Relaxed structures: FeAlGe

Films of FeAlGe with (001) faces were cut to different thicknesses. Each has the bulk's composition, and bare surfaces. Indices refer to the conventional cell of the ordered crystal (P4/nmm). The in-plane lattice was held at the bulk's, and all atoms relaxed.

FeAlGe (P4/nmm), relaxed in r2SCAN+rVV10:
{"group": "P4/nmm", "origin": 2, "cell": {"a": 3.928, "c": 5.439}, "sites": [["Al", "2c", 0.25, 0.25, 0.7267], ["Fe", "2a", 0.25, 0.75, 0], ["Ge", "2c", 0.25, 0.25, 0.2596]]}

The (001) surface of FeAlGe (P4/nmm), 5.5 Å film, relaxed in r2SCAN:
6
Lattice="3.9401 0 0 0 3.9401 0 0 0 16.0188" pbc="T T F"
Ge 1.97 0 6.482
Al 0 1.97 6.684
Fe 0 0 8.009
Fe 1.97 1.97 8.009
Al 1.97 0 9.334
Ge 0 1.97 9.536

The (001) surface of FeAlGe (P4/nmm), 5.5 Å film, relaxed in PBEsol:
6
Lattice="3.914 0 0 0 3.914 0 0 0 16.0188" pbc="T T F"
Ge 1.957 0 6.495
Al 0 1.957 6.617
Fe 0 0 8.009
Fe 1.957 1.957 8.009
Al 1.957 0 9.402
Ge 0 1.957 9.524

The (001) surface of FeAlGe (P4/nmm), 5.5 Å film, relaxed in r2SCAN+rVV10:
6
Lattice="3.9302 0 0 0 3.9302 0 0 0 16.0188" pbc="T T F"
Ge 1.965 0 6.488
Al 0 1.965 6.67
Fe 0 0 8.009
Fe 1.965 1.965 8.009
Al 1.965 0 9.349
Ge 0 1.965 9.531

The (001) surface of FeAlGe (P4/nmm), 10.9 Å film, relaxed in r2SCAN:
12
Lattice="3.9401 0 0 0 3.9401 0 0 0 21.4872" pbc="T T F"
Ge 1.97 0 6.546
Al 0 1.97 6.667
Fe 0 0 8.015
Fe 1.97 1.97 8.015
Al 1.97 0 9.484
Ge 0 1.97 9.457
Ge 1.97 0 12.03
Al 0 1.97 12.003
Fe 0 0 13.472
Fe 1.97 1.97 13.472
Al 1.97 0 14.821
Ge 0 1.97 14.942

The (001) surface of FeAlGe (P4/nmm), 10.9 Å film, relaxed in PBEsol:
12
Lattice="3.914 0 0 0 3.914 0 0 0 21.4872" pbc="T T F"
Ge 1.957 0 6.525
Al 0 1.957 6.609
Fe 0 0 8.012
Fe 1.957 1.957 8.012
Ge 0 1.957 9.446
Al 1.957 0 9.499
Ge 1.957 0 12.042
Al 0 1.957 11.988
Fe 0 0 13.475
Fe 1.957 1.957 13.475
Al 1.957 0 14.878
Ge 0 1.957 14.962

The (001) surface of FeAlGe (P4/nmm), 10.9 Å film, relaxed in r2SCAN+rVV10:
12
Lattice="3.9302 0 0 0 3.9302 0 0 0 21.4872" pbc="T T F"
Ge 1.965 0 6.55
Al 0 1.965 6.659
Fe 0 0 8.019
Fe 1.965 1.965 8.019
Al 1.965 0 9.49
Ge 0 1.965 9.458
Ge 1.965 0 12.029
Al 0 1.965 11.997
Fe 0 0 13.468
Fe 1.965 1.965 13.468
Al 1.965 0 14.828
Ge 0 1.965 14.937

The (001) surface of FeAlGe (P4/nmm), 16.4 Å film, relaxed in r2SCAN:
18
Lattice="3.9401 0 0 0 3.9401 0 0 0 26.9556" pbc="T T F"
Ge 1.97 0 6.559
Al 0 1.97 6.678
Fe 0 0 8.024
Fe 1.97 1.97 8.024
Al 1.97 0 9.511
Ge 0 1.97 9.463
Al 0 1.97 12.013
Ge 1.97 0 12.059
Fe 0 0 13.478
Fe 1.97 1.97 13.478
Al 1.97 0 14.943
Ge 0 1.97 14.896
Al 0 1.97 17.445
Ge 1.97 0 17.492
Fe 0 0 18.932
Fe 1.97 1.97 18.932
Al 1.97 0 20.278
Ge 0 1.97 20.396

The (001) surface of FeAlGe (P4/nmm), 16.4 Å film, relaxed in PBEsol:
18
Lattice="3.914 0 0 0 3.914 0 0 0 26.9556" pbc="T T F"
Ge 1.957 0 6.526
Al 0 1.957 6.605
Fe 0 0 8.009
Fe 1.957 1.957 8.009
Ge 0 1.957 9.441
Al 1.957 0 9.512
Al 0 1.957 11.986
Ge 1.957 0 12.057
Fe 0 0 13.478
Fe 1.957 1.957 13.478
Ge 0 1.957 14.899
Al 1.957 0 14.97
Al 0 1.957 17.443
Ge 1.957 0 17.515
Fe 0 0 18.947
Fe 1.957 1.957 18.947
Al 1.957 0 20.351
Ge 0 1.957 20.43

The (001) surface of FeAlGe (P4/nmm), 16.4 Å film, relaxed in r2SCAN+rVV10:
18
Lattice="3.9302 0 0 0 3.9302 0 0 0 26.9556" pbc="T T F"
Ge 1.965 0 6.566
Al 0 1.965 6.673
Fe 0 0 8.031
Fe 1.965 1.965 8.031
Al 1.965 0 9.519
Ge 0 1.965 9.468
Al 0 1.965 12.01
Ge 1.965 0 12.061
Fe 0 0 13.478
Fe 1.965 1.965 13.478
Al 1.965 0 14.946
Ge 0 1.965 14.895
Al 0 1.965 17.437
Ge 1.965 0 17.488
Fe 0 0 18.925
Fe 1.965 1.965 18.925
Al 1.965 0 20.283
Ge 0 1.965 20.389

The (001) surface of FeAlGe (P4/nmm), 21.9 Å film, relaxed in r2SCAN:
24
Lattice="3.9401 0 0 0 3.9401 0 0 0 32.424" pbc="T T F"
Ge 1.97 0 6.572
Al 0 1.97 6.689
Fe 0 0 8.033
Fe 1.97 1.97 8.033
Al 1.97 0 9.522
Ge 0 1.97 9.473
Al 0 1.97 12.021
Ge 1.97 0 12.07
Fe 0 0 13.486
Fe 1.97 1.97 13.486
Ge 0 1.97 14.902
Al 1.97 0 14.97
Ge 1.97 0 17.522
Al 0 1.97 17.454
Fe 0 0 18.938
Fe 1.97 1.97 18.938
Al 1.97 0 20.403
Ge 0 1.97 20.354
Al 0 1.97 22.902
Ge 1.97 0 22.951
Fe 0 0 24.391
Fe 1.97 1.97 24.391
Al 1.97 0 25.735
Ge 0 1.97 25.852

The (001) surface of FeAlGe (P4/nmm), 21.9 Å film, relaxed in PBEsol:
24
Lattice="3.914 0 0 0 3.914 0 0 0 32.424" pbc="T T F"
Ge 1.957 0 6.526
Al 0 1.957 6.604
Fe 0 0 8.008
Fe 1.957 1.957 8.008
Ge 0 1.957 9.44
Al 1.957 0 9.512
Al 0 1.957 11.982
Ge 1.957 0 12.056
Fe 0 0 13.475
Fe 1.957 1.957 13.475
Ge 0 1.957 14.895
Al 1.957 0 14.983
Al 0 1.957 17.441
Ge 1.957 0 17.529
Fe 0 0 18.949
Fe 1.957 1.957 18.949
Al 1.957 0 20.442
Ge 0 1.957 20.368
Al 0 1.957 22.912
Ge 1.957 0 22.984
Fe 0 0 24.416
Fe 1.957 1.957 24.416
Al 1.957 0 25.82
Ge 0 1.957 25.898

The (001) surface of FeAlGe (P4/nmm), 21.9 Å film, relaxed in r2SCAN+rVV10:
24
Lattice="3.9302 0 0 0 3.9302 0 0 0 32.424" pbc="T T F"
Ge 1.965 0 6.583
Al 0 1.965 6.687
Fe 0 0 8.044
Fe 1.965 1.965 8.044
Al 1.965 0 9.534
Ge 0 1.965 9.482
Al 0 1.965 12.022
Ge 1.965 0 12.076
Fe 0 0 13.49
Fe 1.965 1.965 13.49
Ge 0 1.965 14.904
Al 1.965 0 14.975
Al 0 1.965 17.449
Ge 1.965 0 17.52
Fe 0 0 18.934
Fe 1.965 1.965 18.934
Ge 0 1.965 20.348
Al 1.965 0 20.402
Ge 1.965 0 22.942
Al 0 1.965 22.89
Fe 0 0 24.38
Fe 1.965 1.965 24.38
Al 1.965 0 25.737
Ge 0 1.965 25.841
